Relaxed point defects in Sr2NbCu3O6 (P63/mcm)

Each is one defect in a periodic cell, named by the atoms that it adds and removes. Nearby atoms may have rearranged, and its site needn't be the most stable one. Unless it was free, the lattice is the bulk crystal's, which may come from another functional.

One O vacancy (Cu18Nb6O35Sr12, charge +2), loosely relaxed in r2SCAN:
71
Lattice="9.3078 5.3739 0 0 10.7477 0 0 0 11.4963" pbc="T T T"
Sr 0.01 3.603 0.015
Nb 3.103 5.372 0.041
Sr 0.01 7.145 0.067
Sr 6.13 14.281 0.139
Sr 6.133 7.207 0.184
O 8.504 6.768 1.019
O 8.489 14.737 1.021
O 2.257 3.848 1.073
O 4.81 5.359 1.118
O 2.287 6.917 1.065
O 5.27 9.31 1.051
O 7.904 10.733 1.063
O 5.303 12.188 1.063
Cu 8.528 6.825 2.828
Cu 8.505 14.677 2.829
Cu 2.289 3.925 2.887
Cu 4.749 5.348 2.921
Cu 2.306 6.851 2.881
Cu 5.348 9.332 2.855
Cu 7.876 10.737 2.872
Cu 5.373 12.173 2.868
Cu 1.079 10.732 2.971
O 8.519 6.866 4.635
O 8.506 14.636 4.636
O 2.263 3.902 4.692
O 4.848 5.365 4.714
O 2.273 6.853 4.687
O 5.372 9.271 4.659
O 1.78 10.745 4.673
O 7.951 10.741 4.676
O 5.383 12.234 4.669
Sr 0.028 7.153 5.746
Sr 6.223 7.184 5.688
Sr 3.139 8.949 5.742
Sr 3.139 12.549 5.727
Sr 6.223 14.313 5.722
Sr 0.029 3.597 5.77
Nb 3.126 5.376 5.795
Nb 0.052 10.75 5.786
Nb 6.234 10.748 5.761
O 3.996 3.871 6.83
O 7.604 5.384 6.756
O 4.01 6.876 6.824
O 7.08 9.252 6.83
O 4.493 10.752 6.787
O 7.091 12.235 6.832
O 0.872 1.483 6.861
O 1.409 5.384 6.853
O 0.864 9.262 6.858
Cu 3.987 3.946 8.634
Cu 7.594 5.39 8.552
Cu 4.009 6.778 8.625
Cu 7.022 9.299 8.643
Cu 4.578 10.762 8.585
Cu 7.032 12.177 8.644
Cu 0.821 1.342 8.676
Cu 1.465 5.394 8.664
Cu 0.804 9.391 8.674
O 7.305 5.384 10.34
O 3.993 3.899 10.444
O 4.023 6.816 10.435
O 4.47 10.763 10.392
O 0.922 1.413 10.517
O 1.381 5.388 10.478
O 7.056 9.198 10.46
O 0.897 9.315 10.514
O 7.077 12.281 10.459
Nb 9.007 5.375 11.173
Sr 3.187 8.873 11.303
Sr 3.185 1.864 11.388
Nb 6.215 10.746 11.435

One O vacancy (Cu18Nb6O35Sr12, charge +1, atomic moments summing to 0.5 μB), loosely relaxed in r2SCAN:
71
Lattice="9.3078 5.3739 0 0 10.7477 0 0 0 11.4963" pbc="T T T"
Nb 3.066 5.372 0.001
Sr 3.117 8.933 0.04
Sr 9.297 8.961 0.048
Sr 3.109 1.807 0.13
Sr 6.131 3.552 0.082
Sr 6.131 7.192 0.149
Sr 9.288 12.532 0.116
O 8.452 6.788 1.003
O 8.427 14.723 1.002
O 2.213 3.904 1.105
O 4.778 5.355 1.094
O 2.243 6.862 1.103
O 5.323 9.3 1.054
O 7.876 10.727 1.064
O 5.354 12.208 1.061
Cu 1.495 10.731 2.706
Cu 8.609 6.775 2.814
Cu 8.58 14.737 2.812
Cu 2.25 3.934 2.918
Cu 4.741 5.354 2.902
Cu 2.277 6.839 2.916
Cu 5.346 9.336 2.858
Cu 7.868 10.73 2.875
Cu 5.381 12.172 2.865
O 8.536 6.896 4.624
O 1.756 10.738 4.583
O 8.518 14.609 4.621
O 2.261 3.901 4.725
O 4.829 5.363 4.702
O 2.276 6.856 4.723
O 5.354 9.277 4.664
O 7.952 10.736 4.684
O 5.37 12.229 4.67
Sr 0.023 7.166 5.75
Sr 6.24 7.17 5.66
Nb 0.074 10.746 5.665
Sr 3.129 12.536 5.718
Sr 6.243 14.325 5.7
Sr 0.027 3.582 5.791
Nb 3.135 5.374 5.817
Sr 3.131 8.96 5.75
Nb 6.227 10.746 5.752
O 7.616 5.384 6.714
O 0.89 1.451 6.841
O 4.005 3.865 6.848
O 4.023 6.876 6.845
O 7.072 9.242 6.817
O 0.874 9.285 6.842
O 4.506 10.755 6.828
O 7.085 12.243 6.817
O 1.397 5.387 6.852
Cu 7.655 5.384 8.511
Cu 7.015 9.318 8.625
Cu 4.558 10.76 8.637
Cu 7.024 12.166 8.624
Cu 0.861 1.352 8.662
Cu 3.916 3.93 8.659
Cu 1.462 5.399 8.658
Cu 3.947 6.795 8.655
Cu 0.833 9.373 8.664
O 7.384 5.389 10.309
O 7.058 9.202 10.436
O 4.414 10.768 10.446
O 7.081 12.277 10.435
O 0.933 1.436 10.5
O 3.918 3.837 10.473
O 1.33 5.393 10.467
O 3.955 6.882 10.469
O 0.899 9.285 10.502
Nb 9.068 5.375 11.228
Nb 6.201 10.747 11.402

One Sr vacancy (Cu18Nb6O36Sr11, charge -2), loosely relaxed in r2SCAN:
71
Lattice="9.3078 5.3739 0 0 10.7477 0 0 0 11.4963" pbc="T T T"
Sr 2.881 1.916 0.003
Sr 6.437 7.285 0.003
Sr 9.305 12.274 0.003
Nb 9.306 15.999 0.005
Sr 6.212 14.327 0.055
O 5.01 5.5 1.037
O 5.141 12.33 1.035
O 8.472 14.4 1.041
O 2.296 6.892 1.085
O 5.295 9.282 1.083
O 1.725 10.679 1.092
O 2.514 4.035 1.162
O 8.459 6.559 1.167
O 7.658 10.893 1.161
Cu 4.86 5.451 2.834
Cu 5.258 12.225 2.832
Cu 8.506 14.564 2.837
Cu 2.434 3.99 2.938
Cu 8.452 6.648 2.943
Cu 2.335 6.883 2.89
Cu 5.284 9.33 2.887
Cu 1.698 10.649 2.898
Cu 7.739 10.848 2.936
O 4.809 5.4 4.648
O 5.327 12.212 4.646
O 2.246 3.86 4.727
O 2.281 6.91 4.704
O 8.427 6.869 4.733
O 5.283 9.266 4.7
O 1.742 10.69 4.712
O 7.945 10.758 4.726
O 8.481 14.633 4.651
Sr 6.208 14.328 5.617
Sr 0.001 3.581 5.742
Nb 3.121 5.383 5.745
Sr 0 7.17 5.729
Sr 6.199 7.163 5.734
Nb 6.187 10.757 5.738
Sr 3.108 12.535 5.734
Nb 0 10.725 5.755
Sr 3.106 8.953 5.863
O 0.887 1.499 6.763
O 4.024 3.885 6.779
O 7.558 5.32 6.783
O 1.363 5.392 6.76
O 3.986 6.834 6.845
O 0.829 9.247 6.846
O 7.059 9.232 6.758
O 4.5 10.779 6.843
O 7.032 12.285 6.775
Cu 1.574 5.48 8.55
Cu 6.875 9.365 8.547
Cu 0.859 1.263 8.551
Cu 4.031 3.945 8.593
Cu 7.617 5.283 8.597
Cu 6.977 12.258 8.589
Cu 4.052 6.84 8.66
Cu 0.806 9.18 8.661
Cu 4.456 10.834 8.658
O 0.863 1.17 10.327
O 1.652 5.517 10.327
O 6.801 9.409 10.324
O 4.023 3.906 10.399
O 7.587 5.308 10.401
O 7.016 12.27 10.395
O 4.174 6.951 10.457
O 0.837 9.026 10.458
O 4.301 10.879 10.455
Sr 3.107 8.954 11.442
Nb 3.209 5.427 11.494
Nb 6.106 10.807 11.49

One Cu vacancy (Cu17Nb6O36Sr12, charge -1), loosely relaxed in r2SCAN:
71
Lattice="9.3078 5.3739 0 0 10.7477 0 0 0 11.4963" pbc="T T T"
Nb 3.108 5.374 0.024
Nb 6.202 10.747 0.038
Nb 0.082 10.749 0.102
O 1.718 10.746 1.037
O 2.236 3.876 1.068
O 4.841 5.372 1.063
O 2.235 6.872 1.067
O 8.425 6.892 1.07
O 5.35 9.234 1.066
O 7.943 10.746 1.068
O 5.349 12.26 1.066
O 8.427 14.605 1.07
Cu 2.284 3.976 2.873
Cu 4.778 5.372 2.874
Cu 2.281 6.774 2.873
Cu 8.406 6.86 2.872
Cu 5.43 9.291 2.873
Cu 7.863 10.746 2.874
Cu 5.433 12.202 2.873
Cu 8.41 14.642 2.872
O 2.234 3.878 4.679
O 4.84 5.373 4.684
O 2.233 6.87 4.679
O 8.425 6.894 4.673
O 5.351 9.236 4.68
O 1.716 10.747 4.714
O 7.942 10.747 4.679
O 5.35 12.26 4.681
O 8.425 14.604 4.673
Nb 0.069 10.749 5.644
Sr 3.095 1.788 5.75
Nb 3.108 5.374 5.726
Nb 6.203 10.748 5.711
Sr 6.227 3.6 5.823
Sr 6.224 7.149 5.82
Sr 3.098 8.96 5.75
Sr 9.304 8.954 5.779
Sr 9.302 12.543 5.778
O 0.851 1.502 6.813
O 3.952 3.89 6.817
O 1.392 5.376 6.815
O 7.594 5.376 6.823
O 3.952 6.857 6.816
O 0.853 9.247 6.812
O 7.061 9.276 6.818
O 4.495 10.749 6.811
O 7.061 12.219 6.817
Cu 0.779 1.481 8.618
Cu 3.927 3.936 8.623
Cu 1.442 5.376 8.622
Cu 7.633 5.377 8.624
Cu 3.925 6.806 8.622
Cu 0.783 9.267 8.618
Cu 7.048 9.315 8.623
Cu 4.555 10.749 8.621
Cu 7.045 12.178 8.622
O 0.848 1.505 10.423
O 3.951 3.888 10.429
O 1.393 5.375 10.429
O 7.601 5.375 10.425
O 3.95 6.858 10.428
O 0.85 9.243 10.424
O 7.063 9.276 10.428
O 4.497 10.749 10.431
O 7.062 12.218 10.427
Sr 6.226 3.598 11.42
Sr 6.222 7.15 11.422
Sr 0 3.58 11.465
Sr 3.094 8.967 11.492
Sr 3.088 12.527 11.494
Sr 9.303 12.541 11.466

One Nb vacancy (Cu18Nb5O36Sr12, charge -5), loosely relaxed in r2SCAN:
71
Lattice="9.3078 5.3739 0 0 10.7477 0 0 0 11.4963" pbc="T T T"
Sr 3.061 1.775 0.012
Sr 0.013 3.538 0.023
Sr 6.245 3.618 0.02
Nb 3.105 5.376 0.025
Sr 6.247 7.136 0.01
Sr 0.008 7.214 0.009
Sr 3.058 8.982 0.016
O 5.359 9.277 1.033
O 7.906 10.752 1.036
O 5.358 12.222 1.036
O 2.258 3.901 1.167
O 4.805 5.38 1.166
O 2.252 6.849 1.165
O 8.172 7.339 1.239
O 2.271 10.755 1.241
O 8.192 14.178 1.227
Cu 5.394 9.339 2.836
Cu 7.835 10.751 2.838
Cu 5.383 12.154 2.838
Cu 8.335 7.057 2.932
Cu 1.948 10.755 2.936
Cu 8.347 14.45 2.924
Cu 2.274 3.928 2.958
Cu 4.772 5.38 2.957
Cu 2.264 6.819 2.955
O 8.406 6.931 4.726
O 5.32 9.208 4.655
O 1.797 10.755 4.728
O 7.981 10.751 4.656
O 5.312 12.285 4.656
O 8.412 14.564 4.72
O 2.251 3.892 4.77
O 4.809 5.379 4.768
O 2.245 6.852 4.767
Nb 9.307 5.375 5.622
Nb 6.204 10.748 5.595
Sr 3.086 1.785 5.802
Sr 0.003 3.567 5.786
Sr 6.217 3.594 5.778
Sr 0.002 7.18 5.793
Sr 6.217 7.155 5.796
Sr 3.086 8.963 5.781
Nb 3.102 5.375 5.882
O 0.841 1.468 6.738
O 7.613 5.37 6.73
O 0.847 9.281 6.729
O 7.05 9.291 6.753
O 4.521 10.744 6.753
O 7.043 12.21 6.753
O 3.985 3.853 6.862
O 1.343 5.371 6.863
O 3.978 6.899 6.864
Cu 1.042 1.816 8.483
Cu 7.198 5.37 8.47
Cu 1.058 8.92 8.467
Cu 7.042 9.321 8.569
Cu 4.554 10.745 8.568
Cu 7.026 12.183 8.569
Cu 3.931 3.966 8.682
Cu 1.469 5.374 8.682
Cu 3.914 6.791 8.683
O 6.809 5.371 10.141
O 1.257 8.582 10.139
O 1.231 2.138 10.159
O 7.064 9.277 10.366
O 4.504 10.749 10.365
O 7.057 12.23 10.366
O 3.955 3.906 10.49
O 1.406 5.374 10.491
O 3.952 6.849 10.492
Nb 6.207 10.75 11.473

One Nb vacancy (Cu18Nb5O36Sr12, charge -4, atomic moments summing to 1 μB), loosely relaxed in r2SCAN:
71
Lattice="9.3078 5.3739 0 0 10.7477 0 0 0 11.4963" pbc="T T T"
Sr 3.056 1.776 0.023
Sr 0.014 3.527 0.048
Sr 6.245 3.619 0.024
Nb 3.104 5.376 0.043
Sr 6.243 7.132 0.011
Sr 3.06 8.972 0.02
O 5.363 9.279 1.028
O 7.904 10.756 1.03
O 5.36 12.22 1.032
O 2.257 3.898 1.176
O 4.808 5.376 1.173
O 2.242 6.849 1.171
O 8.248 14.258 1.219
O 8.19 7.289 1.263
O 2.193 10.752 1.259
Cu 5.406 9.327 2.828
Cu 7.839 10.751 2.83
Cu 5.379 12.15 2.832
Cu 8.393 6.912 2.935
Cu 1.743 10.737 2.925
Cu 8.497 14.669 2.876
Cu 2.28 3.936 2.971
Cu 4.765 5.384 2.967
Cu 2.262 6.81 2.965
O 5.331 9.21 4.644
O 7.977 10.758 4.644
O 5.308 12.276 4.645
O 8.401 6.931 4.739
O 1.797 10.766 4.73
O 8.424 14.571 4.684
O 2.264 3.902 4.782
O 4.798 5.386 4.778
O 2.244 6.839 4.777
Nb 9.306 5.375 5.627
Nb 6.206 10.748 5.609
Sr 3.096 1.791 5.814
Sr 0.004 3.577 5.768
Sr 6.212 3.589 5.754
Sr 6.211 7.162 5.808
Sr 3.096 8.958 5.767
Sr 9.305 12.548 5.798
Nb 3.103 5.377 5.92
O 0.84 1.476 6.732
O 7.609 5.357 6.72
O 0.848 9.278 6.712
O 7.058 9.298 6.756
O 4.524 10.737 6.754
O 7.037 12.215 6.752
O 4.001 3.849 6.869
O 1.331 5.369 6.871
O 3.98 6.913 6.871
Cu 1.023 1.79 8.482
Cu 7.216 5.363 8.464
Cu 1.05 8.925 8.453
Cu 7.051 9.319 8.572
Cu 4.546 10.739 8.57
Cu 7.025 12.196 8.568
Cu 3.932 3.982 8.684
Cu 1.48 5.372 8.686
Cu 3.903 6.785 8.685
O 6.83 5.364 10.135
O 1.25 8.589 10.123
O 1.214 2.106 10.156
O 7.073 9.269 10.372
O 4.493 10.749 10.37
O 7.056 12.239 10.369
O 3.954 3.904 10.493
O 1.404 5.363 10.495
O 3.949 6.843 10.493
Nb 6.206 10.748 11.45
Sr 0.009 7.21 11.486

One interstitial O atom (Cu18Nb6O37Sr12, charge -2), loosely relaxed in r2SCAN:
73
Lattice="9.3078 5.3739 0 0 10.7477 0 0 0 11.4963" pbc="T T T"
Nb 3.084 5.352 0.044
Nb 0.029 10.739 0.049
Nb 6.206 10.772 0.04
Sr 0.008 7.168 0.246
Sr 6.215 7.161 0.176
Sr 3.104 12.536 0.38
O 2.075 4.001 1.031
O 4.853 5.24 1.042
O 8.554 6.954 1.046
O 5.221 9.298 1.04
O 1.706 10.539 1.03
O 7.96 10.605 1.049
O 5.535 12.322 1.025
O 2.36 6.957 1.054
O 8.313 14.68 1.059
Cu 2.336 3.7 2.868
Cu 4.746 5.195 2.854
Cu 2.42 6.856 2.862
Cu 8.644 6.877 2.859
Cu 5.255 9.412 2.852
Cu 7.835 10.602 2.857
Cu 1.811 10.904 2.868
Cu 5.17 12.225 2.863
O 3.112 12.526 2.866
Cu 8.375 14.796 2.868
O 2.073 4.001 4.706
O 4.845 5.239 4.672
O 8.551 6.947 4.676
O 2.356 6.953 4.673
O 5.224 9.3 4.67
O 1.703 10.54 4.707
O 7.953 10.607 4.67
O 5.535 12.326 4.703
O 8.314 14.681 4.68
Sr 3.102 12.534 5.354
Sr 0.007 7.165 5.494
Sr 6.207 7.16 5.553
Nb 3.087 5.355 5.687
Nb 0.027 10.742 5.689
Nb 6.202 10.769 5.682
Sr 3.098 8.953 6.03
Sr 9.306 8.958 6.031
Sr 6.212 14.333 6.036
O 0.976 1.421 6.804
O 3.845 3.818 6.8
O 1.379 5.528 6.814
O 7.592 5.496 6.814
O 4.067 6.801 6.811
O 0.725 9.175 6.817
O 6.96 9.199 6.808
O 4.491 10.881 6.795
O 7.208 12.158 6.813
Cu 0.985 1.362 8.615
Cu 3.794 3.837 8.613
Cu 7.644 5.517 8.618
Cu 1.434 5.599 8.615
Cu 4.055 6.744 8.615
Cu 0.642 9.19 8.617
Cu 6.919 9.231 8.613
Cu 4.535 10.92 8.608
Cu 7.239 12.076 8.613
O 0.98 1.414 10.428
O 3.844 3.816 10.425
O 1.377 5.532 10.415
O 7.594 5.49 10.422
O 4.068 6.802 10.419
O 0.724 9.172 10.416
O 6.965 9.198 10.417
O 4.496 10.883 10.422
O 7.215 12.163 10.413
Sr 0.006 3.585 11.196
Sr 3.092 8.956 11.194
Sr 6.214 14.323 11.196

One interstitial O atom (Cu18Nb6O37Sr12, charge -1, atomic moments summing to 1 μB), loosely relaxed in r2SCAN:
73
Lattice="9.3078 5.3739 0 0 10.7477 0 0 0 11.4963" pbc="T T T"
Nb 0.031 10.735 0.025
Nb 6.202 10.757 0.024
Sr 0.007 7.157 0.236
Sr 6.218 7.151 0.181
Sr 3.101 1.807 0.297
O 1.715 10.574 1.034
O 5.498 12.296 1.037
O 2.101 3.995 1.052
O 4.828 5.249 1.055
O 2.36 6.934 1.054
O 8.553 6.934 1.052
O 5.236 9.292 1.053
O 7.948 10.608 1.051
O 8.334 14.675 1.059
O 3.069 1.927 2.866
Cu 2.277 3.727 2.873
Cu 4.778 5.241 2.864
Cu 2.421 6.895 2.859
Cu 8.599 6.879 2.862
Cu 5.256 9.364 2.863
Cu 7.865 10.586 2.857
Cu 1.883 10.965 2.861
Cu 5.088 12.244 2.862
Cu 8.38 14.768 2.865
O 2.098 3.993 4.692
O 4.825 5.248 4.674
O 2.361 6.93 4.667
O 8.553 6.933 4.674
O 5.236 9.292 4.675
O 1.712 10.578 4.691
O 7.943 10.607 4.667
O 5.496 12.296 4.69
O 8.334 14.677 4.673
Sr 3.101 1.806 5.436
Sr 0.008 7.156 5.494
Sr 6.216 7.152 5.55
Nb 3.099 5.368 5.734
Nb 0.03 10.738 5.704
Nb 6.201 10.757 5.701
Sr 0.001 3.579 6.007
Sr 3.103 8.951 5.992
Sr 6.213 14.329 5.997
O 0.972 1.424 6.804
O 3.862 3.822 6.806
O 1.383 5.513 6.813
O 7.596 5.482 6.808
O 4.068 6.806 6.81
O 0.746 9.175 6.81
O 6.967 9.196 6.808
O 4.487 10.863 6.8
O 7.192 12.16 6.807
Cu 0.973 1.367 8.613
Cu 3.802 3.837 8.614
Cu 7.642 5.51 8.614
Cu 1.43 5.562 8.616
Cu 4.07 6.741 8.613
Cu 0.669 9.194 8.613
Cu 6.919 9.222 8.613
Cu 4.533 10.891 8.611
Cu 7.21 12.09 8.613
O 0.974 1.423 10.422
O 3.859 3.819 10.423
O 1.382 5.509 10.418
O 7.595 5.479 10.419
O 4.07 6.803 10.418
O 0.744 9.174 10.416
O 6.967 9.193 10.419
O 4.488 10.863 10.422
O 7.192 12.163 10.417
Sr 0.004 3.577 11.224
Sr 3.103 8.949 11.231
Sr 6.214 14.328 11.232
Nb 3.098 5.365 11.495

One interstitial Sr atom (Cu18Nb6O36Sr13, charge +2), loosely relaxed in r2SCAN:
73
Lattice="9.3078 5.3739 0 0 10.7477 0 0 0 11.4963" pbc="T T T"
Nb 3.108 5.369 0.028
Nb 0.003 10.734 0.031
Nb 6.216 10.736 0.033
Sr 0.025 3.558 0.211
Sr 3.106 8.961 0.212
Sr 6.189 14.316 0.209
O 2.427 3.722 1.121
O 4.844 5.512 1.056
O 2.095 6.81 1.054
O 8.319 6.795 1.057
O 5.465 9.161 1.059
O 7.978 10.895 1.054
O 1.77 10.972 1.127
O 5.129 12.149 1.123
O 8.564 14.504 1.053
Cu 2.353 4.454 2.869
Cu 4.8 5.546 2.857
Cu 8.306 6.739 2.857
Cu 2.02 6.845 2.858
Cu 5.52 9.192 2.858
Cu 1.125 10.532 2.865
Cu 8.052 10.936 2.859
Cu 5.826 11.852 2.867
Sr 3.109 12.509 2.865
Cu 8.565 14.401 2.856
O 2.432 3.707 4.608
O 1.777 10.978 4.596
O 5.122 12.149 4.604
O 4.844 5.506 4.658
O 2.097 6.81 4.661
O 8.321 6.79 4.658
O 5.467 9.166 4.659
O 7.973 10.89 4.662
O 8.564 14.502 4.661
Sr 0.022 3.559 5.506
Sr 3.108 8.967 5.507
Sr 6.19 14.31 5.509
Nb 3.109 5.367 5.687
Nb 0.008 10.732 5.684
Nb 6.216 10.736 5.693
Sr 6.212 7.152 6.026
Sr 0.01 7.151 6.08
Sr 3.11 12.527 6.352
O 0.713 1.531 6.8
O 4.093 3.979 6.801
O 1.415 5.188 6.779
O 7.634 5.217 6.787
O 3.826 6.894 6.786
O 7.179 9.35 6.792
O 1.003 9.356 6.78
O 4.522 10.575 6.806
O 6.911 12.289 6.787
Cu 0.605 1.494 8.606
Cu 4.113 4.087 8.606
Cu 1.465 5.133 8.595
Cu 7.675 5.166 8.601
Cu 3.755 6.883 8.599
Cu 1.033 9.434 8.597
Cu 7.207 9.411 8.606
Cu 4.606 10.508 8.612
Cu 6.831 12.269 8.604
O 0.715 1.531 10.414
O 4.092 3.979 10.412
O 1.422 5.188 10.416
O 7.635 5.216 10.418
O 3.82 6.893 10.415
O 1.006 9.369 10.418
O 7.18 9.356 10.422
O 4.52 10.582 10.418
O 6.904 12.287 10.425
Sr 3.107 12.536 10.878
Sr 0.014 7.16 11.122
Sr 6.211 7.153 11.181

One interstitial Cu atom (Cu19Nb6O36Sr12, charge +1), loosely relaxed in r2SCAN:
73
Lattice="9.3078 5.3739 0 0 10.7477 0 0 0 11.4963" pbc="T T T"
Sr 0.041 3.568 0.316
Sr 3.103 8.989 0.313
Sr 6.184 14.31 0.32
O 2.479 3.651 1.012
O 1.815 11.055 1.013
O 5.033 12.158 1.009
O 4.814 5.485 1.11
O 2.144 6.755 1.088
O 8.367 6.795 1.108
O 5.456 9.218 1.107
O 7.89 10.894 1.084
O 8.601 14.596 1.091
Cu 3.085 1.786 1.927
Cu 2.435 3.914 2.833
Cu 1.605 10.872 2.833
Cu 5.265 12.072 2.831
Cu 4.768 5.515 2.918
Cu 2.154 6.725 2.898
Cu 8.356 6.731 2.917
Cu 5.511 9.245 2.916
Cu 7.86 10.889 2.892
Cu 8.617 14.623 2.902
O 2.276 3.921 4.637
O 1.668 10.749 4.638
O 5.361 12.188 4.635
O 4.823 5.477 4.724
O 2.164 6.825 4.701
O 8.358 6.804 4.723
O 5.438 9.202 4.722
O 7.935 10.829 4.696
O 8.517 14.576 4.705
Sr 0.001 3.577 5.587
Sr 3.105 8.954 5.589
Sr 6.204 14.327 5.59
Sr 3.103 12.535 5.684
Nb 3.09 5.386 5.791
Nb 6.226 10.749 5.787
Nb 9.302 16.098 5.793
Sr 0.001 7.161 5.932
Sr 6.207 7.165 5.951
O 0.85 1.528 6.773
O 4.006 3.87 6.772
O 7.585 5.267 6.849
O 3.875 6.917 6.847
O 4.455 10.715 6.77
O 1.379 5.279 6.854
O 0.942 9.293 6.855
O 7.158 9.308 6.85
O 6.989 12.282 6.853
Cu 0.609 1.486 8.572
Cu 4.1 4.102 8.568
Cu 4.608 10.526 8.566
Cu 1.46 5.207 8.669
Cu 7.656 5.225 8.661
Cu 3.804 6.875 8.659
Cu 0.969 9.407 8.668
Cu 7.164 9.387 8.663
Cu 6.882 12.252 8.668
O 0.654 1.592 10.384
O 4.167 4.021 10.379
O 4.509 10.507 10.378
O 1.393 5.208 10.489
O 7.576 5.246 10.477
O 3.869 6.941 10.475
O 1.007 9.344 10.488
O 7.19 9.304 10.479
O 6.923 12.32 10.488
Sr 3.112 12.54 10.611
Sr 0.006 7.167 11.274
Sr 6.212 7.163 11.341
Nb 3.149 5.379 11.482
Nb 9.289 5.404 11.481
Nb 6.195 10.713 11.479

One interstitial Cu atom (Cu19Nb6O36Sr12, charge +2, atomic moments summing to 1 μB), loosely relaxed in r2SCAN:
73
Lattice="9.3078 5.3739 0 0 10.7477 0 0 0 11.4963" pbc="T T T"
Sr 0.044 3.595 0.241
Sr 6.207 14.278 0.342
Sr 3.167 9.003 0.359
O 5.1 12.13 0.92
O 7.931 10.89 1.041
O 2.467 3.676 1.108
O 4.838 5.484 1.116
O 2.198 6.744 1.115
O 8.439 6.78 1.103
O 5.532 9.236 1.097
O 1.837 11.008 1.133
O 8.653 14.62 1.095
Cu 2.373 1.927 1.893
Cu 5.067 12.078 2.744
Cu 7.871 10.884 2.848
Cu 2.501 4.055 2.91
Cu 4.744 5.521 2.921
Cu 2.145 6.693 2.923
Cu 8.415 6.743 2.915
Cu 5.532 9.273 2.899
Cu 1.581 10.726 2.933
Cu 8.714 14.635 2.899
O 5.241 12.162 4.558
O 2.295 3.895 4.696
O 4.786 5.487 4.719
O 2.139 6.8 4.728
O 8.372 6.788 4.718
O 5.388 9.182 4.69
O 1.673 10.741 4.725
O 7.913 10.858 4.652
O 8.532 14.577 4.693
Sr 6.171 3.566 5.503
Sr 3.086 8.94 5.641
Sr 9.284 8.964 5.58
Nb 6.179 10.762 5.7
Sr 3.076 1.782 5.818
Nb 9.265 5.349 5.849
Nb 3.09 5.387 5.851
Sr 6.201 7.169 5.929
Sr 9.27 12.526 5.969
O 0.782 1.542 6.812
O 4.037 3.881 6.797
O 7.527 5.234 6.841
O 7.124 9.329 6.783
O 4.451 10.696 6.752
O 6.908 12.29 6.795
O 1.361 5.273 6.871
O 3.89 6.921 6.869
O 0.899 9.279 6.891
Cu 4.618 10.476 8.532
Cu 0.648 1.456 8.612
Cu 4.116 4.113 8.588
Cu 7.632 5.199 8.65
Cu 7.169 9.376 8.591
Cu 6.87 12.272 8.611
Cu 1.519 5.211 8.676
Cu 3.829 6.888 8.673
Cu 0.971 9.445 8.69
O 4.552 10.441 10.338
O 0.792 1.575 10.425
O 4.187 4.009 10.408
O 7.23 9.292 10.41
O 6.985 12.331 10.427
O 1.445 5.22 10.495
O 7.572 5.243 10.468
O 3.917 6.973 10.49
O 1.076 9.357 10.511
Sr 3.266 12.494 10.649
Sr 0.049 7.168 11.287
Nb 3.202 5.426 11.437
Nb 9.277 5.399 11.4
Sr 6.256 7.195 11.375
Nb 6.244 10.731 11.416

One interstitial Nb atom (Cu18Nb7O36Sr12, charge +5), loosely relaxed in r2SCAN:
73
Lattice="9.3078 5.3739 0 0 10.7477 0 0 0 11.4963" pbc="T T T"
Sr 6.208 7.141 0.151
Sr 0.069 3.527 0.334
Sr 3.107 9.004 0.321
Sr 6.149 14.274 0.311
O 2.201 6.682 1.04
O 7.821 10.847 1.047
O 8.61 14.649 1.03
O 4.703 5.407 1.081
O 8.463 6.701 1.079
O 5.462 9.312 1.085
O 2.492 3.381 1.187
O 2.049 11.182 1.176
O 4.831 12.252 1.194
Nb 3.123 12.523 1.964
Cu 2.165 6.658 2.849
Cu 8.668 14.652 2.839
Cu 4.691 5.449 2.882
Cu 8.448 6.701 2.88
Cu 5.493 9.32 2.886
Cu 1.414 10.816 2.945
Cu 7.797 10.903 2.854
Cu 2.459 4.101 2.954
Cu 5.448 11.913 2.976
O 2.177 6.767 4.649
O 8.58 14.618 4.641
O 2.329 3.825 4.716
O 4.798 5.438 4.666
O 8.416 6.812 4.663
O 5.424 9.256 4.671
O 1.742 10.859 4.708
O 7.874 10.859 4.653
O 5.244 12.198 4.731
Sr 0.015 3.591 5.57
Sr 3.098 8.965 5.563
Sr 6.213 14.319 5.563
Nb 3.128 5.412 5.829
Nb 9.281 5.373 5.817
Sr 6.214 7.165 5.785
Nb 6.228 10.717 5.841
Sr 0.007 7.167 5.911
Sr 3.106 1.798 5.991
O 0.762 1.564 6.817
O 4.089 3.941 6.818
O 7.553 5.294 6.797
O 3.924 6.947 6.809
O 7.161 9.259 6.82
O 4.471 10.624 6.822
O 1.411 5.298 6.862
O 0.924 9.318 6.858
O 6.999 12.261 6.864
Cu 0.436 1.447 8.585
Cu 4.138 4.243 8.592
Cu 7.536 5.253 8.595
Cu 3.904 6.948 8.609
Cu 7.193 9.248 8.619
Cu 4.74 10.4 8.589
Cu 1.535 5.191 8.671
Cu 0.945 9.458 8.669
Cu 6.855 12.173 8.674
Sr 3.094 12.504 10.082
O 0.69 1.571 10.403
O 4.122 3.945 10.406
O 7.38 5.25 10.412
O 3.978 7.067 10.425
O 7.267 9.107 10.433
O 4.495 10.535 10.408
O 1.415 5.133 10.502
O 1.039 9.378 10.498
O 6.876 12.292 10.504
Nb 9.101 5.368 11.23
Nb 3.219 5.517 11.241
Nb 6.304 10.541 11.247
Sr 0.008 7.142 11.318
